Relaxed structures from a DFT study of CH3C(CH2)NH2 adsorbed on Rh(111)

They can include metastable forms and reference structures, such as a clean host or a free molecule. Learned potentials proposed many of the starting structures, and made any amorphous part.

A slab (C3H7NRh64), relaxed in rev-vdW-DF2 with the first 32 atoms held:
75
Lattice="10.7803 0 0 -5.3901 9.336 0 0 0 25" pbc="T T F"
Rh 0 1.556 6
Rh 2.695 1.556 6
Rh 5.39 1.556 6
Rh 8.085 1.556 6
Rh -1.347 3.89 6
Rh 1.347 3.89 6
Rh 4.043 3.89 6
Rh 6.738 3.89 6
Rh -2.695 6.224 6
Rh 0 6.224 6
Rh 2.695 6.224 6
Rh 5.39 6.224 6
Rh -4.043 8.558 6
Rh -1.348 8.558 6
Rh 1.348 8.558 6
Rh 4.043 8.558 6
Rh 1.347 0.778 8.2
Rh 4.043 0.778 8.2
Rh 6.738 0.778 8.2
Rh 9.433 0.778 8.2
Rh 0 3.112 8.2
Rh 2.695 3.112 8.2
Rh 5.39 3.112 8.2
Rh 8.085 3.112 8.2
Rh -1.347 5.446 8.2
Rh 1.347 5.446 8.2
Rh 4.043 5.446 8.2
Rh 6.738 5.446 8.2
Rh -2.695 7.78 8.2
Rh 0 7.78 8.2
Rh 2.695 7.78 8.2
Rh 5.39 7.78 8.2
Rh -0.008 0.016 10.372
Rh 2.686 0.005 10.364
Rh 5.388 0.004 10.364
Rh 8.085 0.013 10.372
Rh 1.326 2.331 10.373
Rh 4.039 2.335 10.369
Rh 6.746 2.334 10.374
Rh 9.426 2.332 10.382
Rh -2.68 4.655 10.397
Rh -0.008 4.662 10.375
Rh 2.689 4.665 10.357
Rh 5.399 4.663 10.364
Rh -4.046 7.006 10.369
Rh -1.353 7.001 10.363
Rh 1.343 7.005 10.363
Rh 4.042 7.013 10.368
Rh 2.686 1.558 12.532
Rh 5.37 1.555 12.529
Rh 1.378 3.906 12.51
Rh 4.039 3.894 12.53
Rh 6.715 3.896 12.531
Rh -2.711 6.248 12.534
Rh 0.001 6.241 12.528
Rh 2.694 6.221 12.531
Rh 5.387 6.222 12.532
Rh 1.325 8.546 12.528
Rh 4.037 8.53 12.522
Rh -4.051 8.571 12.533
Rh -1.359 8.562 12.53
Rh 8.06 1.516 12.614
Rh -1.345 3.918 12.603
Rh -0.021 1.584 12.668
C 8.736 1.288 14.596
C -0.747 2.007 14.623
N -1.005 3.461 14.639
H 8.827 0.24 14.916
H -0.196 3.996 14.972
H 7.908 1.778 15.146
H -1.836 3.716 15.19
H 1.24 2.115 15.515
H 0.497 0.501 15.55
C 0.289 1.576 15.646
H -0.092 1.766 16.669

A slab (C3H7NRh64), relaxed in rev-vdW-DF2 with the first 32 atoms held:
75
Lattice="10.7803 0 0 -5.3901 9.336 0 0 0 25" pbc="T T F"
Rh 0 1.556 6
Rh 2.695 1.556 6
Rh 5.39 1.556 6
Rh 8.085 1.556 6
Rh -1.347 3.89 6
Rh 1.347 3.89 6
Rh 4.043 3.89 6
Rh 6.738 3.89 6
Rh -2.695 6.224 6
Rh 0 6.224 6
Rh 2.695 6.224 6
Rh 5.39 6.224 6
Rh -4.043 8.558 6
Rh -1.348 8.558 6
Rh 1.348 8.558 6
Rh 4.043 8.558 6
Rh 1.347 0.778 8.2
Rh 4.043 0.778 8.2
Rh 6.738 0.778 8.2
Rh 9.433 0.778 8.2
Rh 0 3.112 8.2
Rh 2.695 3.112 8.2
Rh 5.39 3.112 8.2
Rh 8.085 3.112 8.2
Rh -1.347 5.446 8.2
Rh 1.347 5.446 8.2
Rh 4.043 5.446 8.2
Rh 6.738 5.446 8.2
Rh -2.695 7.78 8.2
Rh 0 7.78 8.2
Rh 2.695 7.78 8.2
Rh 5.39 7.78 8.2
Rh -0.002 0.002 10.368
Rh 2.69 -0.001 10.362
Rh 8.085 0.008 10.359
Rh 1.337 2.339 10.363
Rh 4.035 2.337 10.363
Rh 6.736 2.344 10.362
Rh -1.355 2.36 10.393
Rh -2.7 4.686 10.388
Rh -0.018 4.67 10.373
Rh 2.686 4.673 10.36
Rh 5.388 4.674 10.356
Rh -4.028 6.993 10.397
Rh -1.361 6.996 10.378
Rh 1.338 7.004 10.357
Rh 4.045 7.008 10.361
Rh -0.011 9.333 10.364
Rh 8.071 1.548 12.524
Rh -0.003 1.555 12.533
Rh 2.683 1.565 12.532
Rh 5.377 1.554 12.53
Rh 1.355 3.893 12.529
Rh 4.023 3.894 12.524
Rh 6.687 3.872 12.508
Rh 0.036 6.242 12.503
Rh 2.691 6.233 12.529
Rh 5.359 6.234 12.526
Rh -4.061 8.575 12.531
Rh -1.352 8.58 12.521
Rh 1.345 8.566 12.528
Rh 4.03 8.566 12.532
Rh -1.354 3.892 12.612
Rh -2.709 6.234 12.791
N -1.59 4.332 14.693
C -2.594 5.386 14.774
C -2.152 6.738 14.798
H -1.084 6.962 14.911
H 6.506 4.022 15.032
H -0.667 4.622 15.036
H -1.883 3.468 15.161
H -2.821 7.484 15.233
H 6.144 5.731 15.373
C 6.917 4.956 15.461
H 7.121 4.777 16.535

A slab (C3H7NRh64), relaxed in rev-vdW-DF2 with the first 32 atoms held:
75
Lattice="10.7803 0 0 -5.3901 9.336 0 0 0 25" pbc="T T F"
Rh 0 1.556 6
Rh 2.695 1.556 6
Rh 5.39 1.556 6
Rh 8.085 1.556 6
Rh -1.347 3.89 6
Rh 1.347 3.89 6
Rh 4.043 3.89 6
Rh 6.738 3.89 6
Rh -2.695 6.224 6
Rh 0 6.224 6
Rh 2.695 6.224 6
Rh 5.39 6.224 6
Rh -4.043 8.558 6
Rh -1.348 8.558 6
Rh 1.348 8.558 6
Rh 4.043 8.558 6
Rh 1.347 0.778 8.2
Rh 4.043 0.778 8.2
Rh 6.738 0.778 8.2
Rh 9.433 0.778 8.2
Rh 0 3.112 8.2
Rh 2.695 3.112 8.2
Rh 5.39 3.112 8.2
Rh 8.085 3.112 8.2
Rh -1.347 5.446 8.2
Rh 1.347 5.446 8.2
Rh 4.043 5.446 8.2
Rh 6.738 5.446 8.2
Rh -2.695 7.78 8.2
Rh 0 7.78 8.2
Rh 2.695 7.78 8.2
Rh 5.39 7.78 8.2
Rh 10.777 0.001 10.367
Rh 1.349 2.327 10.365
Rh 4.037 2.334 10.354
Rh 6.731 2.332 10.361
Rh 9.427 2.332 10.357
Rh -2.697 4.678 10.362
Rh -0.006 4.679 10.36
Rh 2.688 4.676 10.361
Rh 5.385 4.673 10.363
Rh -4.043 7.008 10.363
Rh -1.351 7.029 10.391
Rh 1.339 7.017 10.374
Rh 4.034 7.008 10.364
Rh -2.687 9.332 10.385
Rh -0.014 9.334 10.385
Rh 2.673 9.331 10.393
Rh -0.012 1.561 12.533
Rh 2.672 1.575 12.524
Rh 5.389 1.611 12.504
Rh 8.086 1.574 12.525
Rh -1.356 3.888 12.525
Rh 1.342 3.888 12.526
Rh 4.032 3.903 12.526
Rh 6.735 3.902 12.533
Rh -2.72 6.22 12.524
Rh -0.003 6.186 12.506
Rh 2.699 6.217 12.53
Rh 5.379 6.227 12.532
Rh -4.061 8.554 12.531
Rh 4.046 8.561 12.533
Rh 1.346 8.572 12.615
Rh -1.35 8.557 12.794
N 0.857 8.571 14.696
C -0.559 8.229 14.775
C -1.51 9.289 14.801
H 4.22 0.989 14.919
H 6.461 0.177 15.044
H -0.213 6.093 15.044
H 1.456 7.879 15.158
H -2.49 9.082 15.238
H -1.875 6.631 15.383
C -0.818 6.916 15.469
H -0.561 7.011 16.542
